Relaxed structures from a DFT study of Ti on Si's site in Si (Fd-3m)

They can include metastable forms and reference structures, such as a clean host or a free molecule. Learned potentials proposed many of the starting structures, and made any amorphous part.

A periodic cell (Si255Ti), relaxed in r2SCAN:
256
Lattice="-10.8885 10.8885 10.8885 10.8885 -10.8885 10.8885 10.8885 10.8885 -10.8885" pbc="T T T"
Si 8.189 10.88 -8.172
Si 10.905 8.186 -8.15
Si 9.526 6.824 -6.809
Si 14.992 6.777 -6.773
Si 6.814 9.533 -6.809
Si 16.34 5.427 -5.41
Si 13.557 8.093 -5.377
Si 8.165 8.17 -5.439
Si 10.925 10.844 -5.441
Si 5.452 10.893 -5.446
Si 14.971 4.065 -4.065
Si 6.803 6.808 -4.084
Si 4.087 9.532 -4.087
Si 9.528 9.528 -4.078
Si 6.824 12.253 -4.095
Si 4.083 15.003 -4.059
Si 12.203 6.754 -4.022
Si 16.34 2.71 -2.71
Si 8.165 5.445 -2.724
Si 13.617 5.421 -2.695
Si 5.442 8.167 -2.722
Si 10.873 8.174 -2.698
Si 2.724 10.89 -2.723
Si 8.166 10.89 -2.717
Si 5.453 13.618 -2.731
Si 2.726 16.384 -2.682
Si 9.512 1.358 -1.359
Si 6.804 4.08 -1.371
Si 4.083 6.801 -1.363
Si 1.37 9.526 -1.356
Si 6.801 9.529 -1.36
Si 4.089 12.256 -1.368
Si 1.364 14.987 -1.359
Si 12.24 4.067 -1.345
Si 9.52 6.798 -1.35
Si 2.726 2.731 -0.07
Si 16.34 -0.001 0.003
Si 8.148 2.711 0.003
Si 13.613 2.712 0.007
Si 0.01 5.425 0.005
Si 5.44 5.432 -0.004
Si 10.881 5.435 0.009
Si 2.723 8.158 0.003
Si 8.158 8.165 0.003
Si 13.612 8.162 0.008
Si 0.01 10.885 0.007
Si 5.437 10.889 0.001
Si 2.726 13.618 -0.005
Si 0.011 16.351 0.003
Si 5.411 16.362 -0.009
Si 5.265 0.051 0.068
Si 1.612 1.11 1.21
Si 6.757 1.359 1.35
Si 4.076 4.06 1.344
Si 1.362 17.741 1.35
Si -1.338 20.422 1.344
Si 9.513 -1.356 1.362
Si 14.973 -1.353 1.363
Si 12.245 1.352 1.36
Si 17.707 1.356 1.365
Si -1.252 3.974 1.375
Si 9.513 4.072 1.363
Si 14.977 4.077 1.363
Si 1.366 6.792 1.365
Si 6.797 6.798 1.358
Si 12.248 6.798 1.365
Si -1.355 9.521 1.363
Si 4.075 9.526 1.363
Si 9.523 9.526 1.359
Si 1.369 12.254 1.36
Si 6.798 12.254 1.357
Si -1.351 14.986 1.363
Si 4.077 14.985 1.362
Si 3.424 -0.703 1.467
Si 10.883 -2.714 2.719
Si 16.339 -2.713 2.716
Si 8.136 0.003 2.711
Si 13.613 0.009 2.728
Si 0.196 2.526 2.661
Si 5.424 2.705 2.739
Si 10.881 2.712 2.718
Si 16.344 2.72 2.725
Si -2.655 5.376 2.715
Si 2.73 5.421 2.717
Si 8.159 5.439 2.723
Si 13.613 5.437 2.722
Si 0.002 8.154 2.725
Si 5.434 8.16 2.717
Si 10.886 8.164 2.719
Si -2.715 10.885 2.722
Si 2.713 10.886 2.728
Si 8.159 10.89 2.715
Si 0.01 13.617 2.718
Si 5.435 13.616 2.719
Si -2.718 16.34 2.722
Si 2.718 16.362 2.711
Ti 3.944 -1.223 3.892
Si 1.427 -1.317 4.032
Si 4.039 1.295 4.032
Si 9.528 -4.075 4.084
Si 14.973 -4.071 4.07
Si 6.833 -1.382 4.116
Si 12.248 -1.355 4.08
Si -1.294 1.324 4.061
Si 9.515 1.351 4.078
Si 14.975 1.373 4.093
Si 1.397 4.016 4.061
Si -4.059 4.07 4.086
Si 6.786 4.084 4.079
Si 12.247 4.072 4.077
Si -1.348 6.781 4.086
Si 4.077 6.796 4.08
Si 9.523 6.802 4.078
Si -4.074 9.517 4.081
Si 1.348 9.524 4.093
Si 6.792 9.526 4.07
Si 12.25 9.523 4.077
Si -1.351 12.252 4.077
Si 4.076 12.251 4.081
Si 9.522 12.251 4.073
Si -4.08 14.976 4.078
Si 1.371 14.984 4.078
Si 6.797 14.971 4.084
Si 10.889 -5.44 5.44
Si 13.613 -2.713 5.436
Si 10.887 0.003 5.445
Si -2.678 2.7 5.42
Si 2.766 2.685 5.448
Si 8.17 2.735 5.43
Si -5.431 5.441 5.447
Si 0.022 5.4 5.42
Si 10.89 5.436 5.432
Si -2.719 8.153 5.447
Si 2.717 8.158 5.443
Si 8.151 8.165 5.426
Si 5.435 10.886 5.436
Si 10.884 10.889 5.429
Si -2.715 13.608 5.432
Si 2.719 13.612 5.445
Si 8.162 13.61 5.44
Si -0.013 16.329 5.43
Si 8.183 -2.73 5.478
Si 5.517 0.053 5.511
Si 13.614 2.74 5.46
Si 5.44 5.445 5.45
Si -0.018 10.884 5.46
Si 6.817 -4.096 6.822
Si 12.254 -4.075 6.795
Si 4.085 -1.363 6.82
Si 9.545 -1.361 6.824
Si 1.364 1.358 6.801
Si 12.251 1.366 6.806
Si -1.355 4.077 6.8
Si 4.082 4.082 6.81
Si 9.53 4.086 6.805
Si -4.093 6.815 6.818
Si 1.357 6.786 6.794
Si 6.802 6.807 6.804
Si 12.251 6.796 6.787
Si -1.393 9.527 6.83
Si 4.078 9.523 6.802
Si 9.508 9.527 6.775
Si -4.075 12.248 6.788
Si 1.355 12.248 6.806
Si 6.797 12.245 6.795
Si -1.364 14.969 6.805
Si 6.856 1.407 6.866
Si 13.614 -5.436 8.147
Si 10.862 8.15 8.11
Si 8.158 10.885 8.147
Si -5.429 13.637 8.111
Si 8.177 -5.456 8.178
Si 5.454 -2.732 8.17
Si 10.901 -2.73 8.178
Si 2.716 0.005 8.172
Si 8.19 -0.007 8.193
Si 0.002 2.719 8.165
Si 5.436 2.737 8.19
Si 10.894 2.729 8.168
Si -2.724 5.446 8.159
Si 2.72 5.444 8.171
Si 8.165 5.445 8.164
Si -5.462 8.184 8.18
Si -0.008 8.158 8.158
Si 5.443 8.168 8.167
Si -2.774 10.884 8.207
Si 2.72 10.886 8.165
Si -0.008 13.604 8.168
Si 6.816 -6.815 9.539
Si 12.247 -6.789 9.499
Si 4.085 -4.086 9.537
Si 9.536 -4.095 9.539
Si 1.363 -1.362 9.539
Si 6.808 -1.364 9.537
Si -1.367 1.37 9.53
Si 4.083 1.358 9.539
Si 9.544 1.369 9.543
Si -4.096 4.103 9.527
Si 1.352 4.088 9.53
Si 6.813 4.09 9.539
Si -1.382 6.818 9.527
Si 4.081 6.809 9.529
Si 9.531 6.806 9.517
Si 1.354 9.521 9.521
Si 6.809 9.527 9.525
Si 12.198 9.514 9.452
Si 4.084 12.24 9.532
Si -6.792 12.301 9.452
Si 9.511 12.252 9.499
Si -6.846 6.913 9.598
Si -4.192 9.568 9.598
Si 10.88 10.884 10.819
Si 8.186 -8.177 10.894
Si 5.455 -5.452 10.892
Si 8.173 -2.733 10.892
Si -0.005 0.006 10.89
Si 5.448 -0.002 10.897
Si -2.735 2.736 10.888
Si 2.716 2.727 10.89
Si 8.175 2.728 10.897
Si -0.015 5.457 10.888
Si 5.445 5.452 10.892
Si -2.752 8.199 10.88
Si 2.721 8.173 10.889
Si 8.178 8.17 10.884
Si -0.008 10.885 10.883
Si -8.218 8.345 10.956
Si -1.372 4.094 12.25
Si 4.084 4.087 12.247
Si -4.085 6.807 12.23
Si 1.356 6.812 12.246
Si 6.812 6.813 12.246
Si 6.848 -4.127 12.255
Si 4.1 -1.378 12.255
Si 1.362 1.359 12.251
Si 6.813 1.362 12.253
Si 5.473 -2.751 13.608
Si 2.73 -0.008 13.608
Si -0.005 2.727 13.606
Si 5.446 2.724 13.608
Si -2.734 5.456 13.622
Si 2.72 5.452 13.603
Si -5.447 8.168 13.578
Si 4.093 -4.093 14.969
Si 4.087 1.36 14.965
Si 1.36 4.089 14.962
Si 2.727 -2.726 16.323
Si 5.448 -0.006 16.323
Si 2.721 2.727 16.318
Si 5.446 5.459 16.315
Si 4.077 -1.355 17.685
Si 1.356 1.366 17.673
Si -1.361 4.083 17.684
Si 4.083 4.102 17.663
Si 2.712 0.01 19.035
Si -0.002 2.724 19.039

A periodic cell (Si255Ti), relaxed in HSE06:
256
Lattice="-10.8781 10.8781 10.8781 10.8781 -10.8781 10.8781 10.8781 10.8781 -10.8781" pbc="T T T"
Si 9.518 9.519 -9.518
Si 10.883 8.164 -8.159
Si 8.158 10.878 -8.159
Si 9.526 6.807 -6.799
Si 6.798 9.519 -6.799
Si 5.439 5.441 -5.439
Si 10.878 5.439 -5.44
Si 8.158 8.159 -5.44
Si 4.078 4.099 -4.06
Si 9.519 4.08 -4.079
Si 6.799 6.8 -4.079
Si 12.237 6.798 -4.081
Si 4.078 9.519 -4.08
Si 9.517 9.518 -4.081
Si 6.79 12.238 -4.087
Si 4.079 14.956 -4.078
Si 5.439 2.72 -2.718
Si 10.878 2.718 -2.72
Si 16.316 2.719 -2.719
Si 8.158 5.44 -2.719
Si 13.596 5.426 -2.733
Si 2.717 5.453 -2.706
Si 5.438 8.159 -2.72
Si 10.877 8.158 -2.722
Si 2.719 10.878 -2.719
Si 8.145 10.877 -2.733
Si 5.438 13.597 -2.719
Si 2.721 16.305 -2.707
Si 4.08 1.361 -1.358
Si 9.526 1.36 -1.352
Si 14.956 1.36 -1.359
Si 1.359 4.081 -1.358
Si 6.799 4.08 -1.359
Si 12.237 4.077 -1.361
Si 4.079 6.807 -1.352
Si 9.518 6.799 -1.359
Si 14.956 6.779 -1.379
Si 1.36 9.519 -1.359
Si 6.797 9.518 -1.361
Si 4.079 12.237 -1.359
Si 9.498 12.237 -1.38
Si 1.36 14.95 -1.352
Si -0.001 0 0
Si 5.439 0 0
Si 10.883 0 0.005
Si 16.312 0.001 0.005
Si 2.719 2.72 0
Si 8.158 2.719 0.001
Si 13.597 2.719 0
Si 0 5.439 0.001
Si 5.437 5.439 0
Si 10.877 5.437 -0.001
Si 13.593 8.132 -0.026
Si 2.719 8.164 0.005
Si 8.156 8.158 -0.001
Si 0 10.879 0
Si 5.439 10.878 0
Si 10.851 10.874 -0.027
Si 2.72 13.593 0.005
Si 0.001 16.317 0.001
Si 4.077 -1.358 1.359
Si 9.518 -1.359 1.361
Si 14.955 -1.36 1.362
Si 1.361 1.358 1.359
Si 6.798 1.359 1.36
Si 12.239 1.361 1.362
Si 17.676 1.36 1.361
Si -1.352 4.071 1.36
Si 4.078 4.079 1.36
Si 9.517 4.077 1.36
Si 14.958 4.078 1.359
Si 1.36 6.799 1.361
Si 6.796 6.797 1.36
Si 12.237 6.794 1.359
Si -1.359 9.518 1.359
Si 4.08 9.521 1.362
Si 9.513 9.518 1.36
Si 1.359 12.236 1.362
Si 6.797 12.239 1.359
Si -1.358 14.959 1.36
Si 4.079 14.957 1.361
Si 1.36 17.678 1.36
Si 5.434 -2.715 2.72
Si 10.878 -2.719 2.72
Si 16.317 -2.719 2.719
Si 2.719 0 2.72
Si 8.158 0 2.72
Si 13.597 0 2.72
Si 0.004 2.715 2.72
Si 5.434 2.715 2.719
Si 10.877 2.719 2.72
Si 16.317 2.72 2.72
Si -2.707 5.426 2.721
Si 2.719 5.439 2.72
Si 8.145 5.426 2.718
Si 13.597 5.436 2.719
Si 10.851 8.132 2.715
Si 0 8.159 2.72
Si 5.439 8.158 2.72
Si -2.716 10.879 2.72
Si 2.719 10.878 2.72
Si 8.155 10.878 2.72
Si 0 13.598 2.719
Si 5.439 13.598 2.72
Si -2.707 16.331 2.718
Si 2.719 16.318 2.72
Si 4.078 -4.079 4.079
Si 9.517 -4.077 4.08
Si 14.958 -4.078 4.08
Si 1.361 -1.357 4.08
Si 6.798 -1.359 4.079
Si 12.24 -1.36 4.077
Si -1.36 1.359 4.079
Si 4.077 1.358 4.08
Si 9.518 1.36 4.079
Si 14.955 1.361 4.077
Si -4.078 4.078 4.079
Si 1.36 4.079 4.079
Si 6.791 4.072 4.079
Si 12.237 4.078 4.08
Si -1.358 6.798 4.08
Si 4.079 6.799 4.079
Si 9.499 6.78 4.078
Si 14.957 6.794 4.08
Si -4.074 9.519 4.079
Si 1.359 9.521 4.077
Si 6.797 9.518 4.08
Si -1.358 12.239 4.08
Si 4.08 12.236 4.077
Si 9.513 12.238 4.079
Si -4.06 14.977 4.078
Si 1.36 14.957 4.079
Si 12.155 9.435 4.162
Si 5.438 -5.439 5.439
Si 10.877 -5.437 5.44
Si 2.719 -2.72 5.439
Si 8.158 -2.718 5.439
Si 13.597 -2.719 5.44
Si -0.001 0 5.439
Si 5.439 0 5.439
Si 10.883 0.001 5.435
Si 16.312 0 5.434
Si -2.72 2.719 5.439
Si 2.719 2.72 5.439
Si 8.158 2.719 5.438
Si 13.597 2.72 5.439
Si -5.438 5.437 5.44
Si 0.001 5.439 5.439
Si 5.438 5.439 5.438
Si 10.877 5.438 5.44
Si -2.718 8.158 5.44
Si 2.72 8.163 5.434
Si 8.157 8.158 5.44
Si 0 10.878 5.44
Si 5.439 10.879 5.44
Si -2.718 13.598 5.44
Si 2.719 13.593 5.434
Si 13.602 8.132 5.465
Si -5.412 10.874 5.466
Si 10.852 10.883 5.465
Si 9.518 -6.799 6.799
Si 6.799 -4.079 6.798
Si 12.237 -4.077 6.8
Si 4.08 -1.36 6.798
Si 9.526 -1.36 6.791
Si 1.359 1.361 6.798
Si 6.8 1.36 6.797
Si 12.238 1.36 6.799
Si -1.36 4.08 6.798
Si 4.079 4.081 6.797
Si 9.518 4.078 6.799
Si -4.08 6.799 6.799
Si 1.359 6.807 6.791
Si 6.798 6.799 6.799
Si 12.239 6.78 6.818
Si -6.799 9.519 6.804
Si -1.358 9.518 6.8
Si 4.079 9.519 6.799
Si 9.499 9.519 6.818
Si -4.06 12.237 6.818
Si 1.36 12.237 6.799
Si 6.797 12.238 6.801
Si 4.079 14.95 6.791
Si 8.172 0.002 8.146
Si 2.721 5.452 8.146
Si 10.877 -8.158 8.161
Si 8.158 -5.439 8.158
Si 5.439 -2.72 8.157
Si 10.878 -2.718 8.159
Si 2.719 0 8.156
Si -0.001 2.72 8.157
Si 5.44 2.72 8.157
Si 10.879 2.719 8.159
Si -2.72 5.44 8.159
Si 8.158 5.439 8.159
Si -5.439 8.158 8.161
Si 0.001 8.159 8.159
Si 5.438 8.16 8.159
Si 10.877 8.158 8.16
Si -8.159 10.878 8.161
Si -2.706 10.877 8.172
Si 2.719 10.878 8.159
Si 8.145 10.88 8.171
Si 9.516 -9.518 9.52
Si 6.799 -6.799 9.518
Si 9.519 -4.08 9.518
Si 1.359 -1.36 9.514
Si 6.818 -1.359 9.499
Si 4.079 1.36 9.514
Si 9.52 1.36 9.517
Si -4.08 4.08 9.518
Si 1.36 4.099 9.499
Si 6.798 4.079 9.519
Si -6.799 6.797 9.52
Si -1.361 6.8 9.518
Si 4.079 6.801 9.517
Si 9.518 6.799 9.52
Si -9.519 9.518 9.52
Si -4.078 9.519 9.52
Si 1.36 9.519 9.519
Si 6.791 9.519 9.526
Si 8.158 -8.159 10.879
Si 5.439 -5.44 10.878
Si 8.16 -2.72 10.878
Si 5.465 0.004 10.852
Si -2.721 2.72 10.878
Si 2.723 2.746 10.852
Si 8.16 2.72 10.878
Si -5.44 5.439 10.879
Si -0.001 5.441 10.878
Si 5.44 5.442 10.877
Si -8.159 8.159 10.878
Si -2.72 8.159 10.879
Si 2.719 8.159 10.878
Si 8.158 8.16 10.879
Si 6.818 -4.098 12.239
Si 4.162 -1.443 12.155
Si 1.276 1.443 12.154
Si 6.803 1.36 12.238
Si -1.379 4.099 12.239
Si 4.079 4.084 12.238
Si -4.088 6.807 12.238
Si 1.359 6.8 12.237
Si 6.8 6.801 12.238
Si 5.465 -2.746 13.602
Ti 2.719 0.001 13.598
Si -0.027 2.747 13.602
Si 5.465 2.746 13.594
Si 2.719 5.442 13.598
Si -2.733 5.453 13.599
Si 4.162 1.443 15.041
Si -4.081 4.081 14.958
Si 1.359 4.084 14.958
Si -2.722 2.72 16.318
Si 2.715 2.747 16.344
Si 1.359 1.36 17.682

A periodic cell (Si255Ti, charge -1, net moment 1 μB), relaxed in HSE06:
256
Lattice="-10.8781 10.8781 10.8781 10.8781 -10.8781 10.8781 10.8781 10.8781 -10.8781" pbc="T T T"
Si 9.519 9.52 -9.519
Si 10.887 8.168 -8.159
Si 8.158 10.878 -8.158
Si 9.533 6.813 -6.798
Si 6.798 9.517 -6.8
Si 10.881 5.443 -5.437
Si 8.159 8.159 -5.439
Si 4.072 4.092 -4.067
Si 9.522 4.081 -4.077
Si 6.798 6.798 -4.08
Si 12.238 6.801 -4.076
Si 9.516 9.518 -4.078
Si 6.784 12.238 -4.093
Si 10.881 2.721 -2.716
Si 16.315 2.72 -2.718
Si 2.721 5.449 -2.709
Si 8.16 5.441 -2.718
Si 13.599 5.429 -2.73
Si 5.437 8.158 -2.72
Si 10.881 8.164 -2.714
Si 8.135 10.879 -2.74
Si 5.435 13.6 -2.723
Si 2.717 16.307 -2.709
Si 14.955 1.361 -1.357
Si 20.394 1.36 -1.361
Si 6.798 4.079 -1.361
Si 12.238 4.083 -1.358
Si 4.077 6.806 -1.353
Si 9.518 6.802 -1.357
Si 14.95 6.787 -1.372
Si 1.36 9.519 -1.361
Si 6.795 9.517 -1.362
Si 4.078 12.238 -1.361
Si 9.485 12.233 -1.386
Si 1.361 14.951 -1.353
Si 6.795 14.959 -1.361
Si 9.533 1.36 -1.345
Si 10.887 -0.001 0.01
Si 16.308 0.001 0.01
Si 2.72 2.717 -0.004
Si 8.159 2.72 0.001
Si 13.598 2.723 0.002
Si 0.003 5.435 -0.002
Si 5.437 5.438 0
Si 10.881 5.445 0.006
Si 13.605 8.147 -0.012
Si 2.719 8.163 0.004
Si 8.155 8.16 0.002
Si 0 10.878 -0.001
Si 5.438 10.879 -0.001
Si 10.838 10.891 -0.028
Si 2.72 13.593 0.005
Si 8.153 13.6 -0.003
Si 0.002 16.318 0
Si 4.075 -1.355 1.357
Si 9.519 -1.361 1.361
Si 14.953 -1.362 1.364
Si 1.363 1.355 1.357
Si 6.798 1.359 1.359
Si 12.241 1.362 1.364
Si 17.676 1.361 1.361
Si -1.345 4.065 1.359
Si 4.077 4.077 1.358
Si 9.516 4.081 1.36
Si 14.958 4.085 1.361
Si 1.36 6.798 1.36
Si 6.795 6.796 1.359
Si 12.236 6.81 1.366
Si -1.359 9.518 1.359
Si 4.079 9.52 1.362
Si 9.515 9.518 1.36
Si 1.359 12.236 1.362
Si 6.797 12.239 1.359
Si -1.356 14.96 1.359
Si 4.078 14.959 1.36
Si 1.361 17.68 1.358
Si 5.43 -2.71 2.72
Si 2.719 0 2.72
Si 8.158 0 2.72
Si 13.597 0 2.72
Si 0.008 2.71 2.72
Si 5.43 2.71 2.719
Si 10.877 2.723 2.72
Si 16.317 2.723 2.719
Si -2.696 5.419 2.719
Si 2.719 5.437 2.72
Si 8.135 5.418 2.72
Si 13.597 5.446 2.72
Si 10.838 8.13 2.733
Si 0 8.158 2.719
Si 5.438 8.158 2.72
Si -2.718 10.878 2.72
Si 2.719 10.878 2.72
Si 8.156 10.878 2.72
Si 0 13.599 2.72
Si 5.438 13.599 2.719
Si -2.696 16.338 2.72
Si 2.719 16.319 2.72
Si 4.077 -4.076 4.081
Si 9.516 -4.081 4.08
Si 1.363 -1.355 4.082
Si 6.798 -1.359 4.081
Si 12.241 -1.362 4.075
Si -1.36 1.359 4.081
Si 4.075 1.355 4.082
Si 9.519 1.361 4.078
Si 14.953 1.362 4.075
Si -4.077 4.081 4.08
Si 1.361 4.077 4.081
Si 6.784 4.065 4.08
Si 12.237 4.085 4.079
Si -1.356 6.796 4.081
Si 4.078 6.798 4.079
Si 9.485 6.773 4.074
Si -4.076 9.518 4.08
Si 1.359 9.52 4.078
Si 6.797 9.518 4.08
Si -1.359 12.239 4.08
Si 4.079 12.236 4.078
Si 9.515 12.238 4.08
Si -4.047 14.984 4.074
Si 1.36 14.959 4.079
Si 12.137 9.442 4.156
Si 5.437 -5.438 5.44
Si 2.72 -2.717 5.443
Si 8.159 -2.72 5.438
Si 13.598 -2.723 5.437
Si -0.001 0 5.442
Si 5.439 0 5.442
Si 10.887 0.001 5.43
Si 16.308 -0.001 5.43
Si -2.721 2.72 5.438
Si 2.718 2.717 5.443
Si 8.157 2.719 5.44
Si 13.597 2.723 5.437
Si 0.002 5.438 5.44
Si 5.435 5.435 5.441
Si 10.875 5.443 5.438
Si -2.717 8.16 5.437
Si 2.72 8.163 5.435
Si 8.153 8.156 5.442
Si 0 10.879 5.44
Si 5.438 10.878 5.44
Si -2.714 13.6 5.442
Si 2.719 13.593 5.435
Si 8.155 13.596 5.437
Si -5.437 16.313 5.438
Si 13.589 8.147 5.451
Si -5.4 10.891 5.468
Si 10.838 10.865 5.468
Si 6.798 -4.079 6.8
Si 12.238 -4.083 6.797
Si 4.08 -1.359 6.804
Si 9.533 -1.36 6.785
Si 14.955 -1.361 6.796
Si 1.358 1.359 6.804
Si 6.801 1.36 6.801
Si 12.239 1.361 6.796
Si -1.359 4.079 6.8
Si 4.079 4.077 6.802
Si 9.519 4.081 6.798
Si 14.957 4.083 6.797
Si -4.08 6.802 6.796
Si 1.361 6.806 6.792
Si 6.795 6.797 6.801
Si 12.244 6.786 6.811
Si -1.356 9.517 6.802
Si 4.078 9.519 6.8
Si 9.485 9.524 6.825
Si -4.047 12.233 6.825
Si 1.36 12.238 6.8
Si 6.795 12.239 6.802
Si 4.077 14.951 6.792
Si 8.182 -0.001 8.138
Si 2.717 5.449 8.148
Si 8.16 -5.441 8.157
Si 5.442 -2.719 8.163
Si 10.881 -2.721 8.155
Si 2.719 0 8.165
Si 13.597 0 8.157
Si -0.003 2.719 8.163
Si 5.436 2.714 8.165
Si 10.88 2.72 8.158
Si -2.722 5.441 8.157
Si 8.156 5.438 8.16
Si -5.442 8.164 8.153
Si 0.002 8.158 8.16
Si 5.435 8.157 8.162
Si 10.875 8.16 8.155
Si -2.696 10.879 8.179
Si 2.719 10.878 8.161
Si 8.135 10.878 8.179
Si -5.437 13.597 8.155
Si 6.798 -6.798 9.519
Si 12.238 -6.801 9.515
Si 9.522 -4.081 9.517
Si 1.357 -1.353 9.529
Si 6.831 -1.354 9.492
Si 4.081 1.354 9.529
Si 9.522 1.361 9.516
Si 1.366 4.092 9.506
Si 6.798 4.077 9.521
Si -6.8 6.801 9.515
Si -1.36 6.798 9.519
Si 4.079 6.796 9.521
Si 9.519 6.8 9.517
Si -4.077 9.518 9.517
Si 1.361 9.517 9.521
Si 6.784 9.518 9.533
Si -6.798 12.237 9.513
Si 5.478 -0.013 10.85
Si 8.159 -8.159 10.878
Si 5.442 -5.435 10.879
Si 8.164 -2.722 10.876
Si 2.711 2.731 10.866
Si 8.161 2.718 10.88
Si -5.443 5.443 10.876
Si -0.003 5.435 10.879
Si 5.436 5.433 10.884
Si -8.16 8.161 10.875
Si -2.721 8.159 10.878
Si 2.719 8.155 10.881
Si 8.157 8.158 10.879
Si -5.439 10.878 10.875
Si 6.831 -4.105 12.244
Si 4.179 -1.436 12.162
Si 1.259 1.436 12.162
Si 6.802 1.36 12.238
Si -1.393 4.105 12.244
Si 4.081 4.069 12.244
Si -4.094 6.813 12.238
Si 1.358 6.794 12.239
Si 6.801 6.797 12.238
Si 5.478 -2.748 13.585
Ti 2.719 0 13.598
Si -0.04 2.748 13.585
Si 5.479 2.748 13.611
Si 2.719 5.432 13.598
Si -2.743 5.46 13.597
Si -0.001 8.155 13.598
Si 5.439 8.155 13.598
Si 4.081 -4.068 14.951
Si 4.179 1.436 15.034
Si -4.083 4.082 14.959
Si 1.357 4.069 14.951
Si 4.08 6.794 14.957
Si 5.436 -5.433 16.312
Si 2.727 2.731 16.33
Si 0.003 5.433 16.312
Si 4.081 -1.353 17.667
Si 1.357 1.354 17.667
Si -1.36 4.077 17.674
Si 2.719 0 19.03
Si 0.002 2.714 19.031
Si 1.358 -1.359 20.392
Si -0.001 0 21.753
